Relaxed structures from a DFT study of SiH3(NiPr2) adsorbed on a free monolayer of WSe2

They can include metastable forms and reference structures, such as a clean host or a free molecule. Learned potentials proposed many of the starting structures, and made any amorphous part.

A slab (C6H17NSe32SiW16), relaxed in r2SCAN+rVV10 with the first atom held:
73
Lattice="13.1999 0 0 -6.5999 11.4314 0 0 0 24" pbc="T T F"
Se 1.65 0.953 5
Se 4.95 0.953 4.997
Se 8.252 0.954 4.998
Se 11.551 0.954 5.001
Se 0 3.811 5
Se 3.299 3.811 4.996
Se 6.601 3.811 4.996
Se 9.902 3.811 4.999
Se -1.65 6.668 4.999
Se 1.649 6.669 4.995
Se 4.95 6.67 4.994
Se 8.252 6.669 4.996
Se -3.3 9.527 4.998
Se 0.001 9.527 4.997
Se 3.3 9.529 4.997
Se 6.601 9.529 4.998
W 0.001 1.906 6.665
W 3.3 1.906 6.662
W 6.601 1.906 6.661
W 9.9 1.907 6.665
W -1.649 4.764 6.664
W 1.65 4.765 6.662
W 4.95 4.765 6.659
W 8.251 4.765 6.661
W -3.3 7.622 6.662
W 0.001 7.622 6.662
W 3.298 7.623 6.658
W 6.602 7.622 6.659
W -4.949 10.48 6.664
W -1.649 10.478 6.661
W 1.65 10.48 6.663
W 4.95 10.479 6.664
Se 1.652 0.953 8.33
Se 4.951 0.951 8.323
Se 8.249 0.954 8.329
Se 11.55 0.953 8.329
Se 0.002 3.812 8.329
Se 3.3 3.811 8.324
Se 6.601 3.812 8.323
Se 9.899 3.812 8.329
Se -1.65 6.67 8.328
Se 1.651 6.67 8.327
Se 4.949 6.673 8.317
Se 8.25 6.67 8.327
Se -3.299 9.527 8.328
Se 0 9.527 8.327
Se 3.3 9.525 8.327
Se 6.601 9.525 8.328
H 4.95 3.882 10.91
H 3.576 5.511 10.878
H 6.296 5.57 10.874
H 3.713 1.739 11.018
H 6.246 1.783 10.98
H 3.645 7.134 11.558
H 6.163 7.19 11.554
C 6.239 2.466 11.834
H 2.815 3.048 11.81
H 7.126 3.1 11.778
C 4.965 3.31 11.845
C 3.657 6.071 11.813
C 6.194 6.127 11.809
C 3.715 2.433 11.863
H 2.777 5.845 12.418
H 7.086 5.94 12.41
C 4.934 5.707 12.569
H 6.312 1.856 12.739
H 3.671 1.845 12.782
N 4.952 4.287 12.944
H 4.92 6.268 13.511
Si 5.36 3.864 14.557
H 4.882 2.489 14.849
H 6.821 3.888 14.874
H 4.702 4.838 15.463

A slab (C6H17NSe32SiW16), relaxed in r2SCAN+rVV10 with the first atom held:
73
Lattice="13.1999 0 0 -6.5999 11.4314 0 0 0 24" pbc="T T F"
Se 1.65 0.953 5
Se 4.95 0.953 5.002
Se 8.249 0.955 5
Se 11.55 0.956 4.998
Se -0.001 3.812 5.001
Se 3.299 3.81 5
Se 6.601 3.81 5.001
Se 9.9 3.812 5.003
Se -1.651 6.669 5.002
Se 1.647 6.668 4.996
Se 4.952 6.667 4.994
Se 8.252 6.668 5.001
Se -3.3 9.527 5.002
Se -0.002 9.527 4.999
Se 3.3 9.529 4.993
Se 6.602 9.527 4.997
W 0.001 1.906 6.665
W 3.299 1.906 6.666
W 6.601 1.906 6.667
W 9.9 1.906 6.666
W -1.65 4.764 6.667
W 1.65 4.765 6.665
W 4.95 4.762 6.662
W 8.249 4.764 6.667
W -3.3 7.622 6.667
W 0.001 7.622 6.665
W 3.299 7.62 6.655
W 6.601 7.623 6.662
W -4.951 10.48 6.666
W -1.65 10.479 6.666
W 1.648 10.48 6.661
W 4.952 10.481 6.659
Se 1.649 0.953 8.331
Se 4.95 0.953 8.331
Se 8.251 0.951 8.332
Se 11.551 0.953 8.329
Se 0.001 3.811 8.33
Se 3.3 3.812 8.329
Se 6.598 3.813 8.331
Se 9.9 3.811 8.331
Se -1.649 6.67 8.331
Se 1.653 6.671 8.329
Se 4.948 6.67 8.318
Se 8.248 6.67 8.331
Se -3.301 9.527 8.332
Se 0.001 9.527 8.33
Se 3.301 9.525 8.313
Se 6.598 9.526 8.331
H 4.559 10.282 10.889
H 4.161 8.163 10.979
H 2.158 8.959 10.978
H 4.066 5.69 11.141
H 6.288 6.91 11.066
H 10.309 0.239 11.562
H 1.511 10.472 11.606
H 6.457 8.499 11.834
C 4.23 10.745 11.823
H 2.666 6.447 11.924
C 5.966 7.527 11.909
C 4.446 7.681 11.922
C 1.998 9.536 11.892
C 3.749 6.324 11.974
H 5.119 11 12.403
H 1.32 8.97 12.533
C 3.315 9.809 12.617
H 6.316 7.036 12.823
H 3.99 5.802 12.903
N 3.986 8.562 13.007
H 3.064 10.322 13.553
Si 4.537 8.4 14.625
H 4.773 6.967 14.931
H 5.805 9.124 14.941
H 3.489 8.949 15.521

A slab (C6H17NSe32SiW16), relaxed in r2SCAN+rVV10 with the first atom held:
73
Lattice="13.1999 0 0 -6.5999 11.4314 0 0 0 24" pbc="T T F"
Se 1.65 0.953 5
Se 4.949 0.955 4.997
Se 8.249 0.955 4.997
Se 11.549 0.954 4.998
Se -0.002 3.815 4.996
Se 3.298 3.812 4.994
Se 6.601 3.812 4.995
Se 9.899 3.814 4.998
Se -1.654 6.672 4.999
Se 1.647 6.671 4.995
Se 4.951 6.672 4.995
Se 8.248 6.673 5
Se -3.304 9.53 5.001
Se -0.002 9.529 4.996
Se 3.301 9.53 4.997
Se 6.6 9.53 5.003
W 0 1.91 6.659
W 3.3 1.909 6.661
W 6.6 1.908 6.662
W 9.899 1.909 6.662
W -1.651 4.767 6.662
W 1.649 4.766 6.66
W 4.949 4.764 6.657
W 8.248 4.766 6.662
W -3.303 7.624 6.665
W -0.002 7.624 6.662
W 3.298 7.622 6.658
W 6.598 7.624 6.665
W -4.952 10.482 6.669
W -1.65 10.482 6.661
W 1.648 10.482 6.66
W 4.95 10.482 6.666
Se 1.648 0.961 8.327
Se 4.949 0.956 8.326
Se 8.25 0.955 8.327
Se 11.552 0.961 8.325
Se 0 3.814 8.325
Se 3.3 3.814 8.324
Se 6.597 3.813 8.325
Se 9.898 3.813 8.327
Se -1.651 6.671 8.328
Se 1.65 6.671 8.325
Se 4.945 6.665 8.32
Se 8.247 6.669 8.33
Se -3.296 9.53 8.328
Se -0.001 9.529 8.326
Se 3.295 9.524 8.323
Se 6.597 9.529 8.337
H 4.505 10.647 10.768
H -4.793 10.8 10.933
H 4.655 8.182 11.13
H 6.155 7.258 11.243
H -4.76 8.378 11.178
H -0.151 0.314 11.835
H 10.625 0.598 11.763
C 5.314 7.651 11.82
C 4.45 11.024 11.79
Si -5.039 9.669 11.863
H 4.766 6.803 12.24
N 6.514 9.749 12.336
H 3.759 10.389 12.35
C 5.838 11.05 12.424
C 5.818 8.589 12.914
H -4.038 9.78 12.968
H 7.567 7.408 13.436
H 4.95 8.973 13.459
C 12.382 0.15 13.857
H 11.922 1.14 13.888
C 6.688 7.842 13.921
H 0.186 0.222 14.281
H 6.131 7.021 14.376
H 5.19 10.922 14.497
H 7.032 8.511 14.712
